Relaxed surfaces of GeInCu6 (P4/mmm)

Miller indices refer to the conventional cell with roughly a = 3.8 Å, c = 7.5 Å. A slab's termination, or an adsorbate's site, needn't be the most stable one. Unless it was free, the lattice is the bulk crystal's, which may come from another functional.

A (112) slab (24 Cu, 4 Ge and 4 In atoms), relaxed in RPBE:
32
Lattice="5.4634 0 0 0 9.3326 0 0 0 21.1074" pbc="T T F"
In 0 3.063 6.844
Ge 2.732 7.743 7.101
Cu 1.331 0.595 7.26
Cu 4.132 0.595 7.26
Cu 2.732 3.209 7.339
Cu 1.415 5.465 7.315
Cu 4.049 5.465 7.315
Cu 0 7.709 7.305
Cu 0 1.508 9.389
In 2.732 1.469 9.444
Ge 0 6.103 9.398
Cu 1.403 8.353 9.431
Cu 4.061 8.353 9.431
Cu 1.337 3.868 9.502
Cu 4.126 3.868 9.502
Cu 2.732 6.122 9.457
Cu 1.394 6.801 11.605
Cu 4.069 6.801 11.605
Cu 1.329 2.317 11.676
Cu 4.134 2.317 11.676
Cu 0 4.547 11.65
Ge 2.732 4.567 11.71
In 0 9.201 11.663
Cu 2.732 9.161 11.718
Cu 1.4 0.742 13.847
Cu 4.063 0.742 13.847
Cu 2.732 2.96 13.802
Cu 1.317 5.204 13.792
Cu 4.146 5.204 13.792
Cu 0 7.461 13.769
Ge 0 2.926 14.007
In 2.732 7.606 14.264

A (112) slab with H added as an adsorbate (48 Cu, 8 Ge, 1 H and 8 In atoms), relaxed in RPBE with the first 32 atoms held:
65
Lattice="5.4634 9.3326 0 -5.4634 9.3326 0 0 0 21.1074" pbc="T T F"
In 0 3.063 5.594
In 0 12.396 5.594
Ge -2.732 7.743 5.851
Ge 2.732 7.743 5.851
Cu -4.132 9.927 6.01
Cu -1.331 9.927 6.01
Cu 1.331 9.927 6.01
Cu 4.132 9.927 6.01
Cu -1.415 5.465 6.065
Cu 1.415 5.465 6.065
Cu 0 7.709 6.055
Cu -2.732 12.541 6.089
Cu 2.732 12.541 6.089
Cu -1.415 14.798 6.065
Cu 1.415 14.798 6.065
Cu 0 17.042 6.055
Cu 0 1.508 8.139
Ge 0 6.103 8.148
Cu 0 10.841 8.139
Ge 0 15.435 8.148
Cu -2.732 6.122 8.207
Cu 2.732 6.122 8.207
Cu -4.061 8.353 8.181
Cu -1.403 8.353 8.181
Cu 1.403 8.353 8.181
Cu 4.061 8.353 8.181
In -2.732 10.801 8.194
In 2.732 10.801 8.194
Cu -1.337 3.868 8.252
Cu 1.337 3.868 8.252
Cu -1.337 13.201 8.252
Cu 1.337 13.201 8.252
Cu 1.391 6.786 10.341
Ge 2.732 13.891 10.341
Cu -1.391 16.118 10.341
Cu 1.316 2.315 10.389
Cu -0.027 4.545 10.434
Cu -1.401 6.781 10.38
Cu -2.732 9.144 10.425
Cu 2.732 9.135 10.447
In 0.005 9.192 10.394
Cu -1.316 11.648 10.389
Ge -2.732 13.9 10.444
Cu 0.027 13.878 10.434
Cu 1.401 16.114 10.38
In -0.005 18.525 10.394
Cu 1.363 11.652 10.461
Cu 4.101 11.652 10.461
Cu 1.313 5.196 12.532
Cu -0.003 7.466 12.511
Cu -2.732 12.284 12.518
Cu -1.313 14.528 12.532
Cu 0.003 16.799 12.511
Cu -1.348 5.193 12.583
Cu -4.069 10.063 12.563
Cu -1.394 10.063 12.563
Cu 1.393 10.061 12.583
Cu 4.07 10.061 12.583
Cu 2.732 12.288 12.625
Cu 1.348 14.525 12.583
Ge 0.055 2.894 12.71
Ge -0.055 12.227 12.71
In 2.732 7.597 13.012
In -2.732 7.662 12.995
H 2.732 13.835 13.418

A (112) slab with H added as an adsorbate (48 Cu, 8 Ge, 1 H and 8 In atoms), relaxed in RPBE with the first 32 atoms held:
65
Lattice="5.4634 9.3326 0 -5.4634 9.3326 0 0 0 21.1074" pbc="T T F"
In 0 3.063 5.594
In 0 12.396 5.594
Ge -2.732 7.743 5.851
Ge 2.732 7.743 5.851
Cu -4.132 9.927 6.01
Cu -1.331 9.927 6.01
Cu 1.331 9.927 6.01
Cu 4.132 9.927 6.01
Cu -1.415 5.465 6.065
Cu 1.415 5.465 6.065
Cu 0 7.709 6.055
Cu -2.732 12.541 6.089
Cu 2.732 12.541 6.089
Cu -1.415 14.798 6.065
Cu 1.415 14.798 6.065
Cu 0 17.042 6.055
Cu 0 1.508 8.139
Ge 0 6.103 8.148
Cu 0 10.841 8.139
Ge 0 15.435 8.148
Cu -2.732 6.122 8.207
Cu 2.732 6.122 8.207
Cu -4.061 8.353 8.181
Cu -1.403 8.353 8.181
Cu 1.403 8.353 8.181
Cu 4.061 8.353 8.181
In -2.732 10.801 8.194
In 2.732 10.801 8.194
Cu -1.337 3.868 8.252
Cu 1.337 3.868 8.252
Cu -1.337 13.201 8.252
Cu 1.337 13.201 8.252
Cu 1.389 6.791 10.33
Cu -1.389 16.123 10.33
Cu -1.341 2.308 10.428
Cu 1.327 2.309 10.394
Cu -0.003 4.546 10.38
Cu -1.395 6.788 10.351
Cu 2.732 9.133 10.43
In 0.017 9.204 10.427
Cu -1.327 11.642 10.394
Cu 1.341 11.641 10.428
Ge -2.732 13.888 10.429
Cu 0.003 13.878 10.38
Cu 1.395 16.121 10.351
In -0.017 18.536 10.427
Cu -2.732 9.147 10.461
Ge 2.732 13.856 10.473
Cu -1.32 5.182 12.525
Cu 1.323 5.198 12.506
Cu 0.007 7.466 12.515
Cu -2.732 12.282 12.521
Cu -1.323 14.53 12.506
Cu 1.32 14.515 12.525
Cu -0.007 16.799 12.515
Cu -4.076 10.063 12.591
Cu -1.387 10.063 12.591
Cu 2.732 12.272 12.638
Ge 0.055 2.939 12.707
Cu 1.384 10.06 12.667
Cu 4.08 10.06 12.667
Ge -0.055 12.271 12.707
In -2.732 7.592 13.007
In 2.732 7.554 13.007
H 2.732 10.764 13.526

A (112) slab with H added as an adsorbate (48 Cu, 8 Ge, 1 H and 8 In atoms), relaxed in RPBE with the first 32 atoms held:
65
Lattice="5.4634 9.3326 0 -5.4634 9.3326 0 0 0 21.1074" pbc="T T F"
In 0 3.063 5.594
In 0 12.396 5.594
Ge -2.732 7.743 5.851
Ge 2.732 7.743 5.851
Cu -4.132 9.927 6.01
Cu -1.331 9.927 6.01
Cu 1.331 9.927 6.01
Cu 4.132 9.927 6.01
Cu -1.415 5.465 6.065
Cu 1.415 5.465 6.065
Cu 0 7.709 6.055
Cu -2.732 12.541 6.089
Cu 2.732 12.541 6.089
Cu -1.415 14.798 6.065
Cu 1.415 14.798 6.065
Cu 0 17.042 6.055
Cu 0 1.508 8.139
Ge 0 6.103 8.148
Cu 0 10.841 8.139
Ge 0 15.435 8.148
Cu -2.732 6.122 8.207
Cu 2.732 6.122 8.207
Cu -4.061 8.353 8.181
Cu -1.403 8.353 8.181
Cu 1.403 8.353 8.181
Cu 4.061 8.353 8.181
In -2.732 10.801 8.194
In 2.732 10.801 8.194
Cu -1.337 3.868 8.252
Cu 1.337 3.868 8.252
Cu -1.337 13.201 8.252
Cu 1.337 13.201 8.252
Cu -1.394 6.796 10.328
Cu 1.394 6.796 10.328
In 0 18.537 10.347
Cu -1.336 2.289 10.448
Cu 1.336 2.289 10.448
Cu 0 4.539 10.376
In 0 9.203 10.399
Cu -1.329 11.651 10.411
Cu 1.329 11.651 10.411
Ge -2.725 13.892 10.434
Cu 0 13.882 10.382
Ge 2.725 13.892 10.434
Cu -1.383 16.146 10.383
Cu 1.383 16.146 10.383
Cu -2.744 9.164 10.484
Cu 2.744 9.164 10.484
Cu -1.325 5.205 12.503
Cu 1.325 5.205 12.503
Cu 0 7.466 12.489
Cu -2.74 12.286 12.545
Cu 2.74 12.286 12.545
Cu -1.31 14.552 12.517
Cu 1.31 14.552 12.517
Cu -1.406 10.078 12.581
Cu 1.406 10.078 12.581
Cu 0 16.883 12.588
Ge 0 2.983 12.703
Cu -4.11 10.046 12.652
Cu 4.11 10.046 12.652
Ge 0 12.262 12.73
In -2.689 7.585 12.996
In 2.689 7.585 12.996
H 0 18.487 13.361

A (112) slab with S added as an adsorbate (48 Cu, 8 Ge, 8 In and 1 S atoms), relaxed in RPBE with the first 32 atoms held:
65
Lattice="5.4634 9.3326 0 -5.4634 9.3326 0 0 0 21.1074" pbc="T T F"
In 0 3.063 5.594
In 0 12.396 5.594
Ge -2.732 7.743 5.851
Ge 2.732 7.743 5.851
Cu -4.132 9.927 6.01
Cu -1.331 9.927 6.01
Cu 1.331 9.927 6.01
Cu 4.132 9.927 6.01
Cu -1.415 5.465 6.065
Cu 1.415 5.465 6.065
Cu 0 7.709 6.055
Cu -2.732 12.541 6.089
Cu 2.732 12.541 6.089
Cu -1.415 14.798 6.065
Cu 1.415 14.798 6.065
Cu 0 17.042 6.055
Cu 0 1.508 8.139
Ge 0 6.103 8.148
Cu 0 10.841 8.139
Ge 0 15.435 8.148
Cu -2.732 6.122 8.207
Cu 2.732 6.122 8.207
Cu -4.061 8.353 8.181
Cu -1.403 8.353 8.181
Cu 1.403 8.353 8.181
Cu 4.061 8.353 8.181
In -2.732 10.801 8.194
In 2.732 10.801 8.194
Cu -1.337 3.868 8.252
Cu 1.337 3.868 8.252
Cu -1.337 13.201 8.252
Cu 1.337 13.201 8.252
Cu -1.376 16.142 10.319
Cu 1.376 16.142 10.319
Cu -1.324 2.338 10.423
Cu 1.324 2.338 10.423
Cu 0 4.574 10.369
Cu -1.42 6.803 10.391
Cu 1.42 6.803 10.391
In 0 9.166 10.435
Ge -2.705 13.877 10.396
Cu 0 13.87 10.375
Ge 2.705 13.877 10.396
In 0 18.552 10.381
Cu -2.715 9.183 10.494
Cu 2.715 9.183 10.494
Cu -1.331 11.59 10.461
Cu 1.331 11.59 10.461
Cu -1.355 5.119 12.49
Cu 1.355 5.119 12.49
Cu -2.719 12.294 12.545
Cu 2.719 12.294 12.545
Cu -1.335 14.56 12.497
Cu 1.335 14.56 12.497
Cu 0 16.829 12.488
Cu 0 7.303 12.564
Cu -4.088 10.08 12.585
Cu 4.088 10.08 12.585
Cu -1.413 10.11 12.715
Cu 1.413 10.11 12.715
Ge 0 12.363 12.672
Ge 0 2.918 12.789
In -2.767 7.594 12.981
In 2.767 7.594 12.981
S 0 8.974 14.124

A (112) slab with S added as an adsorbate (48 Cu, 8 Ge, 8 In and 1 S atoms), relaxed in RPBE with the first 32 atoms held:
65
Lattice="5.4634 9.3326 0 -5.4634 9.3326 0 0 0 21.1074" pbc="T T F"
In 0 3.063 5.594
In 0 12.396 5.594
Ge -2.732 7.743 5.851
Ge 2.732 7.743 5.851
Cu -4.132 9.927 6.01
Cu -1.331 9.927 6.01
Cu 1.331 9.927 6.01
Cu 4.132 9.927 6.01
Cu -1.415 5.465 6.065
Cu 1.415 5.465 6.065
Cu 0 7.709 6.055
Cu -2.732 12.541 6.089
Cu 2.732 12.541 6.089
Cu -1.415 14.798 6.065
Cu 1.415 14.798 6.065
Cu 0 17.042 6.055
Cu 0 1.508 8.139
Ge 0 6.103 8.148
Cu 0 10.841 8.139
Ge 0 15.435 8.148
Cu -2.732 6.122 8.207
Cu 2.732 6.122 8.207
Cu -4.061 8.353 8.181
Cu -1.403 8.353 8.181
Cu 1.403 8.353 8.181
Cu 4.061 8.353 8.181
In -2.732 10.801 8.194
In 2.732 10.801 8.194
Cu -1.337 3.868 8.252
Cu 1.337 3.868 8.252
Cu -1.337 13.201 8.252
Cu 1.337 13.201 8.252
Cu -1.414 16.114 10.339
Cu 1.414 16.114 10.339
Cu -1.367 6.789 10.373
Cu 1.367 6.789 10.373
Cu -2.726 9.116 10.436
Cu 2.726 9.116 10.436
In 0 9.205 10.397
Cu -4.129 11.61 10.393
Cu 4.129 11.61 10.393
Cu -1.332 11.67 10.408
Cu 1.332 11.67 10.408
Cu 0 13.895 10.381
In 0 18.505 10.401
Cu 0 4.515 10.452
Ge -2.664 4.573 10.488
Ge 2.664 4.573 10.488
Cu -2.739 12.257 12.533
Cu 2.739 12.257 12.533
Cu -1.32 14.501 12.521
Cu 1.32 14.501 12.521
Cu 0 16.732 12.478
Cu -1.398 5.168 12.649
Cu 1.398 5.168 12.649
Cu -4.058 10.035 12.571
Cu 4.058 10.035 12.571
Cu -1.411 10.067 12.571
Cu 1.411 10.067 12.571
Ge 0 2.812 12.678
Cu 0 7.761 12.658
Ge 0 12.237 12.723
In -2.804 7.621 13.048
In 2.804 7.621 13.048
S 0 6.105 14.189
